Relaxed crystal structures

AgNiF4 (P21/c), relaxed in r2SCAN:
{"group": "P2_1/c", "cell": {"a": 5.512, "b": 4.927, "c": 5.361, "beta": 101.08}, "sites": [["Ni", "2a", 0, 0, 0], ["Ag", "2d", 0.5, 0, 0.5], ["F", "4e", 0.882, 0.1982, 0.2696], ["F", "4e", 0.3288, 0.1477, 0.1211]]}

AgCuF4 (P21/c), relaxed in r2SCAN:
{"group": "P2_1/c", "cell": {"a": 5.774, "b": 4.865, "c": 5.325, "beta": 100.53}, "sites": [["Cu", "2a", 0, 0, 0], ["Ag", "2d", 0.5, 0, 0.5], ["F", "4e", 0.8944, 0.1972, 0.2666], ["F", "4e", 0.3359, 0.1466, 0.1269]]}
